Relaxed structures from a DFT study of these cases:
- a Si dangling bond (backed by two N and one O) with B in place of the Si near the interface of Si4O5N2 on Si(001)
- a Si dangling bond (backed by two N and one O) near the interface of Si4O5N2 on Si(001)

They can include metastable forms and reference structures, such as a clean host or a free molecule. Learned potentials proposed many of the starting structures, and made any amorphous part.

A periodic cell (BH5N22O54Si153), relaxed in r2SCAN:
235
Lattice="11.5491 0 0 0 11.5491 0 -0.5436 -0.5228 28.8671" pbc="T T T"
O 10.923 7.323 0.161
O 3.309 11.328 0.295
O 0.4 11.357 0.276
Si 10.304 11.431 0.476
Si 2.227 3.544 0.592
Si 9.303 3.858 0.55
O 5.133 6.038 0.551
Si 4.577 7.559 0.616
Si 4.957 11.28 0.571
Si 5.203 3.28 0.756
Si 9.475 7.467 0.997
Si 2.28 7.596 0.992
Si 1.852 11.354 1.095
Si 9.572 1.8 1.794
O 5.574 8.086 1.794
Si 5.463 5.233 1.986
Si 1.814 5.518 1.981
Si 9.561 9.595 1.954
Si 5.495 1.473 2.099
Si 1.854 1.833 2.201
Si 9.376 5.526 2.213
Si 5.552 9.679 2.24
Si 1.825 9.428 2.359
Si 7.59 1.723 3.244
Si 11.369 1.861 3.392
Si 7.381 5.602 3.392
Si 11.416 5.553 3.397
Si 7.62 9.656 3.376
Si 3.658 5.558 3.481
Si 11.349 9.458 3.503
Si 3.71 1.725 3.606
Si 3.707 9.569 3.707
Si 7.5 3.65 4.72
Si 7.498 7.606 4.69
Si 7.588 -0.065 4.808
Si 11.388 3.704 4.844
Si 11.366 7.492 4.794
Si 11.375 11.45 4.774
Si 3.708 3.685 4.899
Si 3.71 7.514 4.852
Si 3.655 11.445 5.032
Si 9.414 7.524 6.123
Si 9.485 -0.11 6.185
Si 1.755 3.679 6.227
Si 5.65 3.667 6.21
Si 9.421 3.697 6.153
Si 1.746 7.529 6.174
Si 5.646 7.551 6.179
Si 1.682 11.43 6.245
Si 5.665 11.422 6.218
Si 9.426 5.623 7.538
Si 1.718 9.468 7.532
Si 9.451 9.47 7.505
Si 1.733 1.775 7.609
Si 5.633 1.761 7.594
Si 9.461 1.788 7.568
Si 1.753 5.624 7.574
Si 5.655 5.62 7.552
Si 5.624 9.475 7.554
Si 3.686 1.744 8.926
Si 7.544 1.75 8.95
Si 3.705 5.624 8.92
Si 11.362 5.623 8.929
Si 3.655 9.485 8.878
Si 7.547 9.478 8.918
Si 11.364 9.475 8.906
Si 11.372 1.77 8.959
Si 7.541 5.621 8.955
Si -0.169 -0.171 10.32
Si 3.664 -0.178 10.294
Si 7.533 -0.17 10.334
Si -0.168 3.684 10.303
Si 3.69 3.667 10.269
Si 7.53 3.671 10.289
Si -0.168 7.578 10.284
Si 3.667 7.584 10.267
Si 7.54 7.57 10.297
Si 1.777 3.645 11.649
Si 9.446 3.627 11.637
Si 5.602 3.672 11.643
Si 5.588 7.645 11.631
Si 1.768 -0.183 11.703
Si 5.57 -0.173 11.679
Si 9.466 -0.168 11.704
Si 1.753 7.545 11.672
Si 9.472 7.59 11.654
Si 9.493 5.592 12.873
Si 5.539 5.677 12.873
Si 5.566 1.746 13.038
Si 1.755 5.569 12.984
Si 1.75 1.743 13.082
Si 9.452 1.744 13.088
Si 1.811 9.449 13.101
Si 5.618 9.512 13.136
Si 9.457 9.482 13.106
Si 7.521 5.75 14.066
Si -0.204 5.401 14.293
Si 3.689 5.653 14.337
Si 7.479 1.707 14.411
Si -0.138 9.393 14.431
Si -0.171 1.692 14.482
Si 3.676 1.797 14.466
Si 7.557 9.617 14.548
Si 3.716 9.448 14.561
Si 7.333 3.838 15.321
Si -0.115 7.329 15.563
Si 7.528 7.53 15.608
Si -0.16 -0.263 15.844
Si 3.605 3.789 15.783
Si 3.743 -0.109 15.862
Si -0.254 3.581 15.911
Si 3.729 7.453 15.903
Si 7.609 -0.02 16.11
Si 9.054 3.823 16.806
Si 5.618 4.424 16.825
Si 9.483 7.058 16.793
Si 1.69 6.843 16.981
Si 5.779 6.779 16.967
Si 1.763 0.163 17.086
H 1.73 1.661 17.091
Si 1.732 4.322 17.174
Si 5.561 -0.046 17.399
N 9.28 5.405 17.445
Si 9.692 -0.043 17.49
O 8.263 2.735 17.838
O 1.366 7.83 18.264
O 5.306 10.1 18.28
O 6.002 3.929 18.379
N 9.763 7.623 18.43
O 10.277 1.126 18.526
O 6.275 6.96 18.527
O 9.472 10.237 18.483
N 5.616 1.305 18.559
Si 6.861 2.583 18.68
O 2.068 3.658 18.662
Si 9.698 5.996 18.973
Si 1.843 -0.074 19.433
Si 9.367 8.929 19.428
O 11.131 5.423 19.485
O 3.394 8.637 19.635
Si 4.403 9.907 19.64
Si 1.783 8.356 19.728
N 3.536 -0.145 19.789
Si 7.127 7.062 19.904
Si 4.518 1.262 19.958
Si 10.874 1.325 20.043
N 1.06 1.467 20.026
N 7.775 8.676 20.017
N 8.477 5.925 20.145
N 1.151 9.968 20.08
O 7.378 2.358 20.189
Si 1.956 3.01 20.165
O 1.341 7.083 20.715
O 7.484 -0.271 20.831
N 3.502 2.474 20.767
Si 0.435 5.685 20.85
O 10.333 9.011 20.781
O 10.557 -0.012 20.886
O 10.15 2.513 20.884
O 5.402 9.673 20.886
O 1.319 4.286 21.044
H 6.139 6.832 20.957
Si 7.01 9.752 21.096
Si -0.153 10.19 21.183
Si 7.038 1.218 21.317
N 5.36 1.252 21.495
Si 9.008 5.644 21.749
B 4.208 1.992 22.012
N 10.737 5.871 22.044
O 8.629 4.153 22.246
Si 9.284 2.679 22.27
O 8.046 1.644 22.504
O 8.101 6.696 22.576
O 7.363 9.288 22.619
O 0.466 10.398 22.67
O 3.85 2.03 23.336
Si 7.247 7.834 23.326
O 5.656 7.457 23.35
O 10.244 2.457 23.539
H 1.226 4.709 23.743
Si 10.963 6.179 23.725
O 10.81 7.765 24.071
Si 1.016 10.92 24.125
O 2.541 -0.048 24.17
H 7.109 4.395 24.342
N 0.869 5.479 24.296
O 3.235 8.113 24.302
O 9.658 5.552 24.474
O 0.109 0.591 24.667
Si 3.614 1.081 24.675
Si 4.715 7.542 24.663
Si 10.519 1.696 24.936
N 7.845 7.772 24.926
N 0.894 9.518 25.096
N 7.124 4.984 25.163
O 4.936 0.326 25.266
Si 8.397 6.115 25.324
Si 10.921 8.789 25.333
O 4.611 6.06 25.354
O 9.8 9.945 25.416
Si 2.204 8.526 25.507
O 9.228 0.95 25.574
N 5.382 8.653 25.794
O 3.084 2.028 25.893
Si 1.358 5.575 25.948
O 10.984 2.84 25.964
Si 7.062 8.864 26.023
N 7.275 10.584 25.976
Si 5.744 5.181 26.15
O 1.819 7.105 26.187
Si 8.902 11.047 26.216
O 2.484 4.494 26.372
Si 5.911 -0.038 26.546
O 2.96 9.412 26.614
N 5.112 3.701 26.747
O 10.899 7.954 26.716
Si 3.421 3.282 26.908
N 8.881 6.196 26.947
N 0.019 5.293 27.004
Si 4.452 9.14 27.137
O 6.481 1.334 27.198
Si -0.391 3.655 27.339
O 6.302 6.067 27.405
Si 10.474 6.55 27.423
O 7.448 8.422 27.546
N 5.082 10.601 27.806
O 9.22 11.037 27.813
Si 6.095 2.771 27.869
Si 7.63 6.835 27.943
O 0.723 2.832 28.16
O 4.375 7.931 28.193
O 9.913 3.647 28.335
O 7.455 3.443 28.429
H 1.217 7.325 28.505
N 3.205 2.934 28.628

A periodic cell (BH5N22O54Si153), relaxed in HSE06:
235
Lattice="11.5491 0 0 0 11.5491 0 -0.5436 -0.5228 28.8671" pbc="T T T"
O 10.919 7.31 0.156
O 3.298 11.323 0.311
O 0.388 11.359 0.301
Si 10.296 11.429 0.498
Si 2.221 3.551 0.603
Si 9.297 3.845 0.553
O 5.129 6.045 0.572
Si 4.572 7.562 0.639
Si 4.944 11.276 0.577
Si 5.18 3.287 0.761
Si 9.476 7.463 0.991
Si 2.275 7.592 1.018
Si 1.843 11.354 1.109
Si 9.569 1.798 1.812
O 5.565 8.09 1.816
Si 5.452 5.236 2
Si 1.815 5.515 2.005
Si 9.559 9.588 1.963
Si 5.483 1.476 2.1
Si 1.853 1.835 2.211
Si 9.374 5.522 2.211
Si 5.542 9.682 2.253
Si 1.817 9.428 2.374
Si 7.582 1.722 3.248
Si 11.367 1.862 3.402
Si 7.379 5.598 3.396
Si 11.41 5.551 3.406
Si 7.616 9.654 3.381
Si 3.654 5.56 3.498
Si 11.342 9.456 3.515
Si 3.707 1.726 3.615
Si 3.7 9.572 3.719
Si 7.495 3.647 4.725
Si 7.494 7.604 4.692
Si 7.582 -0.065 4.811
Si 11.36 7.489 4.802
Si 11.37 11.45 4.78
Si 3.705 3.684 4.909
Si 11.382 3.703 4.853
Si 3.704 7.517 4.862
Si 3.65 11.448 5.041
Si 9.407 7.522 6.127
Si 9.479 -0.109 6.187
Si 1.75 3.679 6.233
Si 5.648 3.666 6.216
Si 9.415 3.695 6.157
Si 1.74 7.529 6.18
Si 5.643 7.551 6.183
Si 1.675 11.43 6.249
Si 5.662 11.421 6.221
Si 9.42 5.623 7.54
Si 1.712 9.468 7.535
Si 9.445 9.47 7.505
Si 1.727 1.775 7.612
Si 5.63 1.76 7.598
Si 9.455 1.787 7.57
Si 1.749 5.624 7.578
Si 5.651 5.621 7.555
Si 5.621 9.475 7.557
Si 3.681 1.743 8.925
Si 3.701 5.625 8.921
Si 11.356 5.623 8.93
Si 3.65 9.485 8.877
Si 7.544 9.479 8.918
Si 11.358 9.476 8.905
Si 7.54 1.749 8.951
Si 11.367 1.77 8.96
Si 7.537 5.621 8.956
Si -0.173 -0.172 10.319
Si 3.66 -0.178 10.293
Si 7.529 -0.171 10.334
Si -0.173 3.685 10.3
Si 3.686 3.667 10.266
Si 7.526 3.671 10.286
Si -0.173 7.579 10.281
Si 3.662 7.585 10.265
Si 7.537 7.571 10.296
Si 1.773 3.646 11.645
Si 9.442 3.628 11.633
Si 5.599 3.67 11.637
Si 5.584 7.646 11.627
Si 1.763 -0.183 11.7
Si 5.566 -0.174 11.676
Si 9.463 -0.168 11.702
Si 1.748 7.547 11.668
Si 9.469 7.593 11.651
Si 9.492 5.594 12.865
Si 5.535 5.675 12.861
Si 5.563 1.746 13.032
Si 1.752 5.571 12.977
Si 1.746 1.745 13.075
Si 9.449 1.746 13.082
Si 1.806 9.449 13.097
Si 5.615 9.511 13.132
Si 9.452 9.482 13.103
Si 7.517 5.751 14.051
Si -0.206 5.404 14.286
Si 3.689 5.652 14.325
Si 7.476 1.707 14.403
Si -0.143 9.394 14.428
Si -0.175 1.698 14.473
Si 3.673 1.797 14.456
Si 7.552 9.618 14.543
Si 3.712 9.446 14.555
Si 7.333 3.841 15.308
Si -0.116 7.329 15.559
Si 7.527 7.524 15.592
Si -0.167 -0.255 15.833
Si 3.603 3.79 15.769
Si 3.736 -0.108 15.85
Si -0.257 3.587 15.899
Si 3.733 7.446 15.889
Si 7.602 -0.017 16.101
Si 9.049 3.827 16.796
Si 5.616 4.425 16.807
Si 9.477 7.05 16.783
Si 1.695 6.836 16.966
Si 5.783 6.776 16.957
Si 1.756 0.18 17.068
H 1.726 1.679 17.056
Si 1.731 4.321 17.158
Si 5.55 -0.04 17.39
N 9.28 5.404 17.443
Si 9.686 -0.038 17.481
O 8.251 2.733 17.815
O 1.389 7.818 18.253
O 5.299 10.11 18.268
O 5.994 3.924 18.356
N 9.745 7.626 18.415
O 10.268 1.121 18.526
N 5.605 1.31 18.546
O 6.286 6.965 18.512
O 9.467 10.236 18.461
O 2.061 3.662 18.648
Si 6.853 2.582 18.661
Si 9.691 6.006 18.968
Si 1.839 -0.066 19.414
Si 9.364 8.936 19.413
O 11.122 5.441 19.485
O 3.398 8.645 19.63
Si 4.4 9.919 19.629
Si 1.791 8.357 19.715
N 3.531 -0.136 19.768
Si 4.509 1.271 19.943
Si 7.13 7.076 19.893
Si 10.873 1.319 20.039
N 1.056 1.472 20.007
N 7.776 8.69 20.012
N 8.476 5.941 20.144
N 1.157 9.971 20.057
O 7.372 2.353 20.167
Si 1.948 3.016 20.15
O 1.342 7.091 20.706
O 7.477 -0.266 20.846
N 3.489 2.474 20.758
Si 0.432 5.698 20.843
O 10.343 9.015 20.754
O 10.573 -0.019 20.88
O 10.148 2.493 20.895
H 6.134 6.852 20.943
O 5.399 9.687 20.871
O 1.312 4.295 21.025
Si 7.004 9.756 21.093
Si -0.14 10.184 21.166
Si 7.025 1.228 21.305
N 5.349 1.266 21.475
Si 9.007 5.654 21.746
B 4.195 1.991 21.999
N 10.735 5.889 22.041
O 8.643 4.157 22.23
Si 9.274 2.677 22.271
O 8.02 1.665 22.494
O 8.084 6.691 22.573
O 7.344 9.279 22.612
O 0.482 10.38 22.654
O 3.846 2.015 23.323
Si 7.228 7.828 23.321
O 5.64 7.455 23.352
O 10.211 2.445 23.554
H 1.221 4.723 23.731
Si 10.953 6.185 23.724
O 10.798 7.765 24.084
Si 1.012 10.909 24.113
O 2.527 -0.044 24.174
N 0.852 5.476 24.296
O 3.229 8.1 24.311
H 7.107 4.387 24.352
O 9.642 5.559 24.46
O 0.087 0.57 24.64
Si 3.61 1.078 24.669
Si 4.709 7.535 24.671
Si 10.508 1.677 24.94
N 7.824 7.771 24.922
N 0.89 9.51 25.092
N 7.121 4.982 25.166
O 4.923 0.315 25.267
Si 8.387 6.12 25.316
Si 10.919 8.783 25.346
O 4.616 6.056 25.36
Si 2.196 8.512 25.511
O 9.79 9.928 25.453
O 9.228 0.931 25.594
N 5.37 8.648 25.803
O 3.094 2.034 25.884
Si 1.344 5.564 25.945
O 10.995 2.808 25.971
Si 7.049 8.861 26.026
N 7.264 10.58 25.992
Si 5.746 5.178 26.156
O 1.808 7.091 26.185
Si 8.893 11.036 26.242
O 2.472 4.486 26.363
Si 5.892 -0.046 26.55
O 2.947 9.389 26.624
O 10.912 7.942 26.723
N 5.107 3.704 26.757
Si 3.417 3.285 26.906
N 8.88 6.205 26.936
N 0.005 5.276 26.997
Si 4.44 9.13 27.148
O 6.447 1.328 27.205
Si -0.405 3.639 27.338
O 6.307 6.057 27.413
Si 10.472 6.541 27.42
O 7.439 8.415 27.543
N 5.064 10.594 27.811
O 9.204 11.03 27.838
Si 6.075 2.764 27.88
Si 7.633 6.834 27.936
O 0.699 2.841 28.19
O 4.368 7.936 28.218
O 9.882 3.627 28.311
O 7.434 3.413 28.46
H 1.215 7.299 28.527
N 3.189 2.943 28.626
